Relaxed surfaces of Sc4SbS3 (P63/mmc)

Miller indices refer to the conventional cell with roughly a = 3.8 Å, c = 25.4 Å. A slab's termination, or an adsorbate's site, needn't be the most stable one. Unless it was free, the lattice is the bulk crystal's, which may come from another functional.

A (10-11) slab (18 S, 6 Sb and 24 Sc atoms), relaxed in RPBE with the first 34 atoms held:
48
Lattice="3.8046 0 0 1.9023 25.7542 0 0 0 28.5159" pbc="T T F"
Sb 1.902 18.297 10.718
S 3.805 11.823 10.99
Sc 1.902 23.113 11.339
Sc 3.805 16.235 11.559
S 3.805 1.846 11.918
Sc 1.902 10.165 11.884
Sc 3.805 20.077 12.055
S 1.902 14.653 12.463
S 3.805 24.49 12.624
S 3.805 8.572 12.786
Sc 1.902 3.148 13.193
S 1.902 21.379 13.33
Sc 3.805 13.06 13.364
Sc 1.902 6.99 13.689
Sc 3.805 0.112 13.909
Sb 3.805 17.875 13.986
S 1.902 11.402 14.258
Sb 3.805 4.928 14.53
Sc 3.805 22.691 14.607
Sc 1.902 15.814 14.827
S 1.902 1.425 15.186
Sc 3.805 9.744 15.151
Sc 1.902 19.656 15.323
S 3.805 14.231 15.73
S 1.902 24.068 15.892
S 1.902 8.151 16.053
Sc 3.805 2.726 16.461
Sc 1.902 12.638 16.632
S 3.805 20.957 16.598
Sc 3.805 6.568 16.957
Sc 3.805 25.445 17.177
S 3.805 10.98 17.526
Sb 1.902 4.506 17.798
Sc 1.902 22.269 17.875
Sb 3.805 18.754 7.087
Sc 1.902 16.816 8.329
Sc 1.902 20.334 8.773
S 3.805 15.054 9.092
S 3.805 21.867 9.92
Sc 1.902 13.558 10.275
Sc 1.902 9.254 18.237
S 3.805 1.115 18.435
S 3.805 23.487 19.236
S 3.805 7.762 19.415
Sc 1.902 2.452 19.858
Sc 1.902 25.009 20.041
Sc 1.902 6.001 20.187
Sb 3.805 4.102 21.463

A (10-11) slab (18 S, 6 Sb and 24 Sc atoms), relaxed in RPBE with the first 38 atoms held:
48
Lattice="3.8046 0 0 1.9023 25.7542 0 0 0 28.5159" pbc="T T F"
Sb 3.805 18.754 5.837
Sc 1.902 16.816 7.079
Sc 1.902 20.334 7.523
S 3.805 15.054 7.842
S 3.805 21.867 8.67
Sc 1.902 13.558 9.025
Sb 1.902 18.297 9.468
S 3.805 11.823 9.74
Sc 1.902 23.113 10.089
Sc 3.805 16.235 10.309
Sc 1.902 10.165 10.634
S 3.805 1.846 10.668
Sc 3.805 20.077 10.805
S 1.902 14.653 11.213
S 3.805 24.49 11.374
S 3.805 8.572 11.536
Sc 1.902 3.148 11.943
Sc 3.805 13.06 12.114
S 1.902 21.379 12.08
Sc 1.902 6.99 12.439
Sc 3.805 0.112 12.659
Sb 3.805 17.875 12.736
S 1.902 11.402 13.008
Sb 3.805 4.928 13.28
Sc 3.805 22.691 13.357
Sc 1.902 15.814 13.577
S 1.902 1.425 13.936
Sc 3.805 9.744 13.901
Sc 1.902 19.656 14.073
S 3.805 14.231 14.48
S 1.902 24.068 14.642
S 1.902 8.151 14.803
Sc 3.805 2.726 15.211
S 3.805 20.957 15.348
Sc 1.902 12.638 15.382
Sc 3.805 6.568 15.707
Sc 3.805 25.445 15.927
S 3.805 10.98 16.276
Sb 1.902 4.496 16.519
Sc 1.902 22.424 16.45
Sc 1.902 9.252 16.987
S 3.805 1.121 17.183
S 3.805 23.536 17.927
S 3.805 7.756 18.163
Sc 1.902 2.455 18.604
Sc 1.902 25.026 18.796
Sc 1.902 5.991 18.916
Sb 3.805 4.098 20.207

A (10-11) slab (18 S, 6 Sb and 24 Sc atoms), relaxed in RPBE with the first 41 atoms held:
48
Lattice="3.8046 0 0 1.9023 25.7542 0 0 0 28.5159" pbc="T T F"
Sb 3.805 4.102 5.803
Sc 1.902 6.001 7.079
Sc 1.902 25.009 7.225
Sc 1.902 2.452 7.407
S 3.805 7.762 7.851
S 3.805 23.487 8.029
S 3.805 1.115 8.831
Sc 1.902 9.254 9.029
Sc 1.902 22.269 9.391
Sb 1.902 4.506 9.468
S 3.805 10.98 9.74
Sc 3.805 25.445 10.089
Sc 3.805 6.568 10.309
Sc 1.902 12.638 10.634
S 3.805 20.957 10.668
Sc 3.805 2.726 10.805
S 1.902 8.151 11.213
S 1.902 24.068 11.374
S 3.805 14.231 11.536
Sc 1.902 19.656 11.943
S 1.902 1.425 12.08
Sc 3.805 9.744 12.114
Sc 1.902 15.814 12.439
Sb 3.805 4.928 12.736
Sc 3.805 22.691 12.659
S 1.902 11.402 13.008
Sb 3.805 17.875 13.28
Sc 3.805 0.112 13.357
Sc 1.902 6.99 13.577
Sc 3.805 13.06 13.901
S 1.902 21.379 13.936
Sc 1.902 3.148 14.073
S 3.805 8.572 14.48
S 3.805 24.49 14.642
S 1.902 14.653 14.803
Sc 3.805 20.077 15.211
S 3.805 1.846 15.348
Sc 1.902 10.165 15.382
Sc 3.805 16.235 15.707
Sc 1.902 23.113 15.927
S 3.805 11.823 16.276
Sb 1.902 18.294 16.483
Sc 1.902 13.557 16.99
S 3.805 21.863 17.339
S 3.805 15.056 18.166
Sc 1.902 20.319 18.461
Sc 1.902 16.827 18.898
Sb 3.805 18.753 20.157

A (10-11) slab with H added as an adsorbate (1 H, 36 S, 12 Sb and 48 Sc atoms), relaxed in RPBE with the first 76 atoms held:
97
Lattice="7.6092 0 0 1.9023 25.7542 0 0 0 28.5159" pbc="T T F"
Sb 3.805 18.754 5.837
Sb 7.609 18.754 5.837
Sc 1.902 16.816 7.079
Sc 5.707 16.816 7.079
Sc 1.902 20.334 7.523
Sc 5.707 20.334 7.523
S 3.805 15.054 7.842
S 7.609 15.054 7.842
S 3.805 21.867 8.67
S 7.609 21.867 8.67
Sc 1.902 13.558 9.025
Sc 5.707 13.558 9.025
Sb 1.902 18.297 9.468
Sb 5.707 18.297 9.468
S 3.805 11.823 9.74
S 7.609 11.823 9.74
Sc 1.902 23.113 10.089
Sc 5.707 23.113 10.089
Sc 3.805 16.235 10.309
Sc 7.609 16.235 10.309
Sc 1.902 10.165 10.634
Sc 5.707 10.165 10.634
S 3.805 1.846 10.668
S 7.609 1.846 10.668
Sc 3.805 20.077 10.805
Sc 7.609 20.077 10.805
S 1.902 14.653 11.213
S 5.707 14.653 11.213
S 3.805 24.49 11.374
S 7.609 24.49 11.374
S 3.805 8.572 11.536
S 7.609 8.572 11.536
Sc 1.902 3.148 11.943
Sc 5.707 3.148 11.943
Sc 3.805 13.06 12.114
Sc 7.609 13.06 12.114
S 1.902 21.379 12.08
S 5.707 21.379 12.08
Sc 1.902 6.99 12.439
Sc 5.707 6.99 12.439
Sc 3.805 0.112 12.659
Sc 7.609 0.112 12.659
Sb 3.805 17.875 12.736
Sb 7.609 17.875 12.736
S 1.902 11.402 13.008
S 5.707 11.402 13.008
Sb 3.805 4.928 13.28
Sb 7.609 4.928 13.28
Sc 3.805 22.691 13.357
Sc 7.609 22.691 13.357
Sc 1.902 15.814 13.577
Sc 5.707 15.814 13.577
S 1.902 1.425 13.936
S 5.707 1.425 13.936
Sc 3.805 9.744 13.901
Sc 7.609 9.744 13.901
Sc 1.902 19.656 14.073
Sc 5.707 19.656 14.073
S 3.805 14.231 14.48
S 7.609 14.231 14.48
S 1.902 24.068 14.642
S 5.707 24.068 14.642
S 1.902 8.151 14.803
S 5.707 8.151 14.803
Sc 3.805 2.726 15.211
Sc 7.609 2.726 15.211
S 3.805 20.957 15.348
S 7.609 20.957 15.348
Sc 1.902 12.638 15.382
Sc 5.707 12.638 15.382
Sc 3.805 6.568 15.707
Sc 7.609 6.568 15.707
Sc 3.805 25.445 15.927
Sc 7.609 25.445 15.927
S 3.805 10.98 16.276
S 7.609 10.98 16.276
Sb 1.902 4.479 16.539
Sb 5.707 4.5 16.514
Sc 1.866 22.439 16.46
Sc 5.741 22.439 16.46
Sc 1.901 9.244 16.989
Sc 5.707 9.245 16.99
S 3.809 1.124 17.171
S 7.604 1.124 17.171
S 3.804 23.503 17.898
S 7.608 23.566 17.977
S 3.805 7.75 18.165
S 7.608 7.75 18.165
Sc 1.901 2.378 18.635
Sc 5.706 2.466 18.579
Sc 1.991 25.04 18.783
Sc 5.615 25.04 18.784
Sc 1.901 5.981 18.909
Sc 5.705 5.988 18.918
H 1.901 0.283 19.545
Sb 3.801 4.078 20.206
Sb 7.612 4.078 20.206

A (10-11) slab with OH added as an adsorbate (1 H, 1 O, 36 S, 12 Sb and 48 Sc atoms), relaxed in RPBE with the first 76 atoms held:
98
Lattice="7.6092 0 0 1.9023 25.7542 0 0 0 28.5159" pbc="T T F"
Sb 3.805 18.754 5.837
Sb 7.609 18.754 5.837
Sc 1.902 16.816 7.079
Sc 5.707 16.816 7.079
Sc 1.902 20.334 7.523
Sc 5.707 20.334 7.523
S 3.805 15.054 7.842
S 7.609 15.054 7.842
S 3.805 21.867 8.67
S 7.609 21.867 8.67
Sc 1.902 13.558 9.025
Sc 5.707 13.558 9.025
Sb 1.902 18.297 9.468
Sb 5.707 18.297 9.468
S 3.805 11.823 9.74
S 7.609 11.823 9.74
Sc 1.902 23.113 10.089
Sc 5.707 23.113 10.089
Sc 3.805 16.235 10.309
Sc 7.609 16.235 10.309
Sc 1.902 10.165 10.634
Sc 5.707 10.165 10.634
S 3.805 1.846 10.668
S 7.609 1.846 10.668
Sc 3.805 20.077 10.805
Sc 7.609 20.077 10.805
S 1.902 14.653 11.213
S 5.707 14.653 11.213
S 3.805 24.49 11.374
S 7.609 24.49 11.374
S 3.805 8.572 11.536
S 7.609 8.572 11.536
Sc 1.902 3.148 11.943
Sc 5.707 3.148 11.943
Sc 3.805 13.06 12.114
Sc 7.609 13.06 12.114
S 1.902 21.379 12.08
S 5.707 21.379 12.08
Sc 1.902 6.99 12.439
Sc 5.707 6.99 12.439
Sc 3.805 0.112 12.659
Sc 7.609 0.112 12.659
Sb 3.805 17.875 12.736
Sb 7.609 17.875 12.736
S 1.902 11.402 13.008
S 5.707 11.402 13.008
Sb 3.805 4.928 13.28
Sb 7.609 4.928 13.28
Sc 3.805 22.691 13.357
Sc 7.609 22.691 13.357
Sc 1.902 15.814 13.577
Sc 5.707 15.814 13.577
S 1.902 1.425 13.936
S 5.707 1.425 13.936
Sc 3.805 9.744 13.901
Sc 7.609 9.744 13.901
Sc 1.902 19.656 14.073
Sc 5.707 19.656 14.073
S 3.805 14.231 14.48
S 7.609 14.231 14.48
S 1.902 24.068 14.642
S 5.707 24.068 14.642
S 1.902 8.151 14.803
S 5.707 8.151 14.803
Sc 3.805 2.726 15.211
Sc 7.609 2.726 15.211
S 3.805 20.957 15.348
S 7.609 20.957 15.348
Sc 1.902 12.638 15.382
Sc 5.707 12.638 15.382
Sc 3.805 6.568 15.707
Sc 7.609 6.568 15.707
Sc 3.805 25.445 15.927
Sc 7.609 25.445 15.927
S 3.805 10.98 16.276
S 7.609 10.98 16.276
Sb 1.902 4.483 16.534
Sb 5.707 4.5 16.514
Sc 1.862 22.438 16.453
Sc 5.746 22.438 16.453
Sc 1.901 9.244 16.988
Sc 5.707 9.245 16.99
S 3.807 1.124 17.173
S 7.606 1.124 17.173
S 3.804 23.498 17.892
S 7.609 23.574 17.987
S 3.806 7.751 18.164
S 7.607 7.751 18.164
Sc 5.706 2.467 18.575
Sc 1.902 2.388 18.651
Sc 2.001 25.069 18.814
Sc 5.606 25.069 18.815
Sc 1.9 5.983 18.901
Sc 5.705 5.978 18.915
O 1.901 0.296 19.843
Sb 3.801 4.08 20.2
Sb 7.612 4.08 20.2
H 1.901 0.563 20.779

A (10-16) slab (18 S, 6 Sb and 24 Sc atoms), relaxed in RPBE:
48
Lattice="3.8046 0 0 0 32.2994 0 0 0 22.0402" pbc="T T F"
S 1.902 17.041 7.483
Sb 1.902 28.638 7.645
S 1.902 0.408 8.136
Sc 0 22.784 8.139
Sb 1.902 11.837 8.25
S 1.902 4.038 8.344
Sc 0 30.875 8.256
Sc 1.902 14.75 8.414
S 0 20.3 8.484
Sc 1.902 25.742 8.54
Sc 0 2.201 8.583
S 1.902 7.7 8.569
Sc 0 9.55 8.691
Sc 0 5.825 8.817
Sc 0 17.723 9.069
S 1.902 23.341 9.727
S 0 15.162 9.995
Sc 1.902 20.76 10.261
Sb 0 26.629 10.539
Sc 0 12.534 10.587
Sc 1.902 28.869 10.695
S 0 30.664 10.746
Sc 1.902 0.151 10.916
S 0 2.033 11.02
S 1.902 18.182 11.02
Sc 1.902 3.915 11.124
S 0 5.701 11.294
Sc 1.902 7.496 11.345
Sb 0 9.736 11.502
Sc 0 23.831 11.453
Sc 1.902 15.605 11.779
S 0 21.203 12.045
S 1.902 13.024 12.313
Sc 0 18.642 12.971
Sc 0 30.54 13.223
Sc 0 26.815 13.349
Sc 0 1.865 13.457
Sc 1.902 10.623 13.5
S 1.902 28.665 13.471
S 0 16.065 13.556
Sc 1.902 21.615 13.626
S 1.902 0.027 13.696
Sc 0 5.49 13.784
Sb 1.902 24.528 13.79
S 1.902 3.657 13.904
Sc 0 13.581 13.901
Sb 1.902 7.727 14.395
S 1.902 19.324 14.557

A (10-16) slab with H added as an adsorbate (1 H, 36 S, 12 Sb and 48 Sc atoms), relaxed in RPBE with the first 58 atoms held:
97
Lattice="7.6092 0 0 0 32.2994 0 0 0 22.0402" pbc="T T F"
S 1.902 17.041 6.233
S 5.707 17.041 6.233
Sb 1.902 28.638 6.395
Sb 5.707 28.638 6.395
S 1.902 0.408 6.886
S 5.707 0.408 6.886
Sc 0 22.784 6.889
Sc 3.805 22.784 6.889
Sb 1.902 11.837 7
Sb 5.707 11.837 7
Sc 0 30.875 7.006
Sc 3.805 30.875 7.006
S 1.902 4.038 7.094
S 5.707 4.038 7.094
Sc 1.902 14.75 7.164
Sc 5.707 14.75 7.164
S 0 20.3 7.234
S 3.805 20.3 7.234
Sc 0 2.201 7.333
Sc 3.805 2.201 7.333
S 1.902 7.7 7.319
S 5.707 7.7 7.319
Sc 1.902 25.742 7.29
Sc 5.707 25.742 7.29
Sc 0 9.55 7.441
Sc 3.805 9.55 7.441
Sc 0 5.825 7.567
Sc 3.805 5.825 7.567
Sc 0 17.723 7.819
Sc 3.805 17.723 7.819
S 1.902 23.341 8.477
S 5.707 23.341 8.477
S 0 15.162 8.745
S 3.805 15.162 8.745
Sc 1.902 20.76 9.011
Sc 5.707 20.76 9.011
Sc 0 12.534 9.337
Sc 3.805 12.534 9.337
Sb 0 26.629 9.289
Sb 3.805 26.629 9.289
Sc 1.902 28.869 9.445
Sc 5.707 28.869 9.445
S 0 30.664 9.496
S 3.805 30.664 9.496
Sc 1.902 0.151 9.666
Sc 5.707 0.151 9.666
S 0 2.033 9.77
S 3.805 2.033 9.77
S 1.902 18.182 9.77
S 5.707 18.182 9.77
Sc 1.902 3.915 9.874
Sc 5.707 3.915 9.874
S 0 5.701 10.044
S 3.805 5.701 10.044
Sc 1.902 7.496 10.095
Sc 5.707 7.496 10.095
Sc 0 23.831 10.203
Sc 3.805 23.831 10.203
Sb 0 9.728 10.236
Sb 3.805 9.74 10.28
Sc 1.889 15.605 10.532
Sc 5.72 15.605 10.532
S 0 21.198 10.795
S 3.805 21.201 10.793
S 1.903 13.017 11.055
S 5.706 13.017 11.055
Sc 0 18.613 11.736
Sc 3.805 18.635 11.721
Sc 0 30.541 11.974
Sc 3.805 30.541 11.975
Sc 0 26.817 12.096
Sc 3.805 26.817 12.096
Sc 0 1.864 12.206
Sc 3.805 1.866 12.206
S 1.902 28.662 12.22
S 5.707 28.662 12.22
Sc 1.842 10.636 12.256
Sc 5.767 10.636 12.256
S 0 16.062 12.34
S 3.805 16.074 12.304
S 1.902 0.027 12.443
S 5.707 0.027 12.443
Sc 1.902 21.612 12.375
Sc 5.707 21.612 12.375
Sc 0 5.492 12.539
Sc 3.805 5.492 12.539
Sb 1.902 24.523 12.544
Sb 5.707 24.523 12.544
Sc 0 13.542 12.631
Sc 3.805 13.585 12.63
S 1.902 3.66 12.654
S 5.707 3.66 12.654
Sb 1.904 7.726 13.136
Sb 5.705 7.726 13.136
H 0 11.494 13.075
S 1.904 19.323 13.307
S 5.705 19.323 13.307

A (10-16) slab with H added as an adsorbate (1 H, 36 S, 12 Sb and 48 Sc atoms), relaxed in RPBE with the first 58 atoms held:
97
Lattice="7.6092 0 0 0 32.2994 0 0 0 22.0402" pbc="T T F"
S 1.902 17.041 6.233
S 5.707 17.041 6.233
Sb 1.902 28.638 6.395
Sb 5.707 28.638 6.395
S 1.902 0.408 6.886
S 5.707 0.408 6.886
Sc 0 22.784 6.889
Sc 3.805 22.784 6.889
Sb 1.902 11.837 7
Sb 5.707 11.837 7
Sc 0 30.875 7.006
Sc 3.805 30.875 7.006
S 1.902 4.038 7.094
S 5.707 4.038 7.094
Sc 1.902 14.75 7.164
Sc 5.707 14.75 7.164
S 0 20.3 7.234
S 3.805 20.3 7.234
Sc 0 2.201 7.333
Sc 3.805 2.201 7.333
S 1.902 7.7 7.319
S 5.707 7.7 7.319
Sc 1.902 25.742 7.29
Sc 5.707 25.742 7.29
Sc 0 9.55 7.441
Sc 3.805 9.55 7.441
Sc 0 5.825 7.567
Sc 3.805 5.825 7.567
Sc 0 17.723 7.819
Sc 3.805 17.723 7.819
S 1.902 23.341 8.477
S 5.707 23.341 8.477
S 0 15.162 8.745
S 3.805 15.162 8.745
Sc 1.902 20.76 9.011
Sc 5.707 20.76 9.011
Sc 0 12.534 9.337
Sc 3.805 12.534 9.337
Sb 0 26.629 9.289
Sb 3.805 26.629 9.289
Sc 1.902 28.869 9.445
Sc 5.707 28.869 9.445
S 0 30.664 9.496
S 3.805 30.664 9.496
Sc 1.902 0.151 9.666
Sc 5.707 0.151 9.666
S 0 2.033 9.77
S 3.805 2.033 9.77
S 1.902 18.182 9.77
S 5.707 18.182 9.77
Sc 1.902 3.915 9.874
Sc 5.707 3.915 9.874
S 0 5.701 10.044
S 3.805 5.701 10.044
Sc 1.902 7.496 10.095
Sc 5.707 7.496 10.095
Sc 0 23.831 10.203
Sc 3.805 23.831 10.203
Sb 0.01 9.735 10.242
Sb 3.795 9.735 10.242
Sc 5.707 15.594 10.52
Sc 1.902 15.573 10.562
S 0 21.205 10.795
S 3.804 21.205 10.795
S 5.707 12.973 11.01
S 1.902 13.039 11.245
Sc 3.811 18.648 11.719
Sc 7.602 18.648 11.719
Sc 0 30.541 11.975
Sc 3.805 30.541 11.975
Sc 0 26.817 12.096
Sc 3.804 26.817 12.096
Sc -0.001 1.859 12.206
Sc 3.805 1.859 12.206
Sc 5.706 10.555 12.22
S 1.902 28.662 12.219
S 5.707 28.662 12.218
Sc 1.903 10.579 12.258
S 3.811 16.089 12.289
S 7.602 16.089 12.288
S 1.902 0.024 12.444
S 5.707 0.024 12.444
Sc 1.902 21.62 12.375
Sc 5.707 21.626 12.374
Sc 0 5.483 12.536
Sc 3.804 5.483 12.536
Sb 1.902 24.526 12.546
Sb 5.707 24.529 12.546
S 1.902 3.654 12.653
S 5.707 3.655 12.654
Sc 4.019 13.631 12.734
Sc 7.394 13.632 12.735
Sb 1.902 7.711 13.144
Sb 5.707 7.711 13.145
S 1.902 19.327 13.3
S 5.707 19.336 13.308
H 5.706 13.502 13.849

A (10-16) slab with H added as an adsorbate (1 H, 36 S, 12 Sb and 48 Sc atoms), relaxed in RPBE with the first 58 atoms held:
97
Lattice="7.6092 0 0 0 32.2994 0 0 0 22.0402" pbc="T T F"
S 1.902 17.041 6.233
S 5.707 17.041 6.233
Sb 1.902 28.638 6.395
Sb 5.707 28.638 6.395
S 1.902 0.408 6.886
S 5.707 0.408 6.886
Sc 0 22.784 6.889
Sc 3.805 22.784 6.889
Sb 1.902 11.837 7
Sb 5.707 11.837 7
Sc 0 30.875 7.006
Sc 3.805 30.875 7.006
S 1.902 4.038 7.094
S 5.707 4.038 7.094
Sc 1.902 14.75 7.164
Sc 5.707 14.75 7.164
S 0 20.3 7.234
S 3.805 20.3 7.234
Sc 0 2.201 7.333
Sc 3.805 2.201 7.333
S 1.902 7.7 7.319
S 5.707 7.7 7.319
Sc 1.902 25.742 7.29
Sc 5.707 25.742 7.29
Sc 0 9.55 7.441
Sc 3.805 9.55 7.441
Sc 0 5.825 7.567
Sc 3.805 5.825 7.567
Sc 0 17.723 7.819
Sc 3.805 17.723 7.819
S 1.902 23.341 8.477
S 5.707 23.341 8.477
S 0 15.162 8.745
S 3.805 15.162 8.745
Sc 1.902 20.76 9.011
Sc 5.707 20.76 9.011
Sc 0 12.534 9.337
Sc 3.805 12.534 9.337
Sb 0 26.629 9.289
Sb 3.805 26.629 9.289
Sc 1.902 28.869 9.445
Sc 5.707 28.869 9.445
S 0 30.664 9.496
S 3.805 30.664 9.496
Sc 1.902 0.151 9.666
Sc 5.707 0.151 9.666
S 0 2.033 9.77
S 3.805 2.033 9.77
S 1.902 18.182 9.77
S 5.707 18.182 9.77
Sc 1.902 3.915 9.874
Sc 5.707 3.915 9.874
S 0 5.701 10.044
S 3.805 5.701 10.044
Sc 1.902 7.496 10.095
Sc 5.707 7.496 10.095
Sc 0 23.831 10.203
Sc 3.805 23.831 10.203
Sb 0.018 9.739 10.255
Sb 3.786 9.739 10.255
Sc 1.902 15.608 10.534
Sc 5.707 15.583 10.557
S 3.806 21.2 10.795
S 7.608 21.2 10.795
S 1.902 13.003 10.949
S 5.707 13.041 11.209
Sc 0.005 18.628 11.724
Sc 3.799 18.628 11.724
Sc 0.001 30.542 11.974
Sc 3.803 30.542 11.974
Sc 0 26.818 12.096
Sc 3.805 26.818 12.096
Sc 0 1.866 12.206
Sc 3.805 1.866 12.206
Sc 5.707 10.563 12.227
S 1.902 28.664 12.22
S 5.707 28.664 12.22
Sc 1.902 10.699 12.278
S 0.005 16.061 12.309
S 3.799 16.061 12.309
S 1.902 0.029 12.445
S 5.707 0.028 12.445
Sc 1.902 21.618 12.374
Sc 5.707 21.611 12.377
Sc 0.007 5.496 12.538
Sc 3.798 5.496 12.538
Sb 1.902 24.525 12.544
Sb 5.707 24.523 12.544
S 1.902 3.662 12.657
S 5.707 3.663 12.654
Sc 0.187 13.571 12.667
Sc 3.618 13.571 12.667
Sb 5.707 7.713 13.143
Sb 1.902 7.753 13.134
S 1.902 19.327 13.308
S 5.707 19.319 13.302
H 1.902 12.783 13.679

A (10-16) slab with OH added as an adsorbate (1 H, 1 O, 36 S, 12 Sb and 48 Sc atoms), relaxed in RPBE with the first 58 atoms held:
98
Lattice="7.6092 0 0 0 32.2994 0 0 0 22.0402" pbc="T T F"
S 1.902 17.041 6.233
S 5.707 17.041 6.233
Sb 1.902 28.638 6.395
Sb 5.707 28.638 6.395
S 1.902 0.408 6.886
S 5.707 0.408 6.886
Sc 0 22.784 6.889
Sc 3.805 22.784 6.889
Sb 1.902 11.837 7
Sb 5.707 11.837 7
Sc 0 30.875 7.006
Sc 3.805 30.875 7.006
S 1.902 4.038 7.094
S 5.707 4.038 7.094
Sc 1.902 14.75 7.164
Sc 5.707 14.75 7.164
S 0 20.3 7.234
S 3.805 20.3 7.234
Sc 0 2.201 7.333
Sc 3.805 2.201 7.333
S 1.902 7.7 7.319
S 5.707 7.7 7.319
Sc 1.902 25.742 7.29
Sc 5.707 25.742 7.29
Sc 0 9.55 7.441
Sc 3.805 9.55 7.441
Sc 0 5.825 7.567
Sc 3.805 5.825 7.567
Sc 0 17.723 7.819
Sc 3.805 17.723 7.819
S 1.902 23.341 8.477
S 5.707 23.341 8.477
S 0 15.162 8.745
S 3.805 15.162 8.745
Sc 1.902 20.76 9.011
Sc 5.707 20.76 9.011
Sc 0 12.534 9.337
Sc 3.805 12.534 9.337
Sb 0 26.629 9.289
Sb 3.805 26.629 9.289
Sc 1.902 28.869 9.445
Sc 5.707 28.869 9.445
S 0 30.664 9.496
S 3.805 30.664 9.496
Sc 1.902 0.151 9.666
Sc 5.707 0.151 9.666
S 0 2.033 9.77
S 3.805 2.033 9.77
S 1.902 18.182 9.77
S 5.707 18.182 9.77
Sc 1.902 3.915 9.874
Sc 5.707 3.915 9.874
S 0 5.701 10.044
S 3.805 5.701 10.044
Sc 1.902 7.496 10.095
Sc 5.707 7.496 10.095
Sc 0 23.831 10.203
Sc 3.805 23.831 10.203
Sb 3.806 9.73 10.232
Sb 7.607 9.737 10.286
Sc 1.917 15.601 10.533
Sc 5.693 15.597 10.53
S 0 21.199 10.795
S 3.805 21.193 10.794
S 5.704 12.985 11.014
S 1.909 13.012 11.108
Sc 3.809 18.593 11.738
Sc 7.607 18.626 11.718
Sc -0.001 30.539 11.975
Sc 3.804 30.538 11.974
Sc 0 26.812 12.097
Sc 3.804 26.813 12.097
Sc 0 1.859 12.205
Sc 3.804 1.858 12.205
S 1.902 28.659 12.22
S 5.707 28.659 12.22
Sc 1.975 10.581 12.29
Sc 5.633 10.611 12.291
S 3.813 16.043 12.346
S 0.001 16.08 12.295
S 1.902 0.023 12.444
S 5.706 0.023 12.444
Sc 1.904 21.607 12.375
Sc 5.706 21.61 12.374
Sc 3.805 5.483 12.538
Sc 7.606 5.484 12.537
Sb 1.903 24.518 12.546
Sb 5.706 24.52 12.545
Sc 3.885 13.518 12.64
Sc 7.539 13.595 12.601
S 1.901 3.654 12.654
S 5.706 3.653 12.654
Sb 5.707 7.71 13.15
Sb 1.895 7.703 13.153
S 1.902 19.316 13.304
S 5.709 19.32 13.308
O 3.785 11.4 13.411
H 3.813 11.18 14.36

A (10-16) slab with OH added as an adsorbate (1 H, 1 O, 36 S, 12 Sb and 48 Sc atoms), relaxed in RPBE with the first 58 atoms held:
98
Lattice="7.6092 0 0 0 32.2994 0 0 0 22.0402" pbc="T T F"
S 1.902 17.041 6.233
S 5.707 17.041 6.233
Sb 1.902 28.638 6.395
Sb 5.707 28.638 6.395
S 1.902 0.408 6.886
S 5.707 0.408 6.886
Sc 0 22.784 6.889
Sc 3.805 22.784 6.889
Sb 1.902 11.837 7
Sb 5.707 11.837 7
Sc 0 30.875 7.006
Sc 3.805 30.875 7.006
S 1.902 4.038 7.094
S 5.707 4.038 7.094
Sc 1.902 14.75 7.164
Sc 5.707 14.75 7.164
S 0 20.3 7.234
S 3.805 20.3 7.234
Sc 0 2.201 7.333
Sc 3.805 2.201 7.333
S 1.902 7.7 7.319
S 5.707 7.7 7.319
Sc 1.902 25.742 7.29
Sc 5.707 25.742 7.29
Sc 0 9.55 7.441
Sc 3.805 9.55 7.441
Sc 0 5.825 7.567
Sc 3.805 5.825 7.567
Sc 0 17.723 7.819
Sc 3.805 17.723 7.819
S 1.902 23.341 8.477
S 5.707 23.341 8.477
S 0 15.162 8.745
S 3.805 15.162 8.745
Sc 1.902 20.76 9.011
Sc 5.707 20.76 9.011
Sc 0 12.534 9.337
Sc 3.805 12.534 9.337
Sb 0 26.629 9.289
Sb 3.805 26.629 9.289
Sc 1.902 28.869 9.445
Sc 5.707 28.869 9.445
S 0 30.664 9.496
S 3.805 30.664 9.496
Sc 1.902 0.151 9.666
Sc 5.707 0.151 9.666
S 0 2.033 9.77
S 3.805 2.033 9.77
S 1.902 18.182 9.77
S 5.707 18.182 9.77
Sc 1.902 3.915 9.874
Sc 5.707 3.915 9.874
S 0 5.701 10.044
S 3.805 5.701 10.044
Sc 1.902 7.496 10.095
Sc 5.707 7.496 10.095
Sc 0 23.831 10.203
Sc 3.805 23.831 10.203
Sb 0.027 9.737 10.259
Sb 3.778 9.737 10.259
Sc 1.902 15.625 10.519
Sc 5.707 15.581 10.556
S -0.001 21.194 10.797
S 3.805 21.194 10.797
S 1.902 13.023 10.962
S 5.707 13.028 11.135
Sc 0.005 18.615 11.728
Sc 3.8 18.616 11.728
Sc 0.001 30.544 11.974
Sc 3.804 30.544 11.974
Sc -0.001 26.816 12.097
Sc 3.805 26.816 12.097
Sc 0 1.87 12.206
Sc 3.804 1.87 12.206
Sc 5.707 10.599 12.199
S 1.902 28.663 12.221
S 5.707 28.663 12.221
Sc 1.903 10.713 12.319
S 0.005 16.035 12.313
S 3.799 16.035 12.313
S 1.902 0.031 12.445
S 5.707 0.03 12.446
Sc 1.902 21.612 12.376
Sc 5.707 21.605 12.378
Sc 0.002 5.501 12.539
Sc 3.803 5.501 12.539
Sb 1.902 24.522 12.545
Sb 5.707 24.52 12.545
S 1.902 3.668 12.657
S 5.707 3.666 12.655
Sc 0.13 13.526 12.686
Sc 3.675 13.527 12.686
Sb 5.707 7.731 13.136
Sb 1.902 7.757 13.138
S 1.902 19.318 13.31
S 5.707 19.311 13.305
O 1.903 12.603 13.791
H 1.903 12.402 14.742
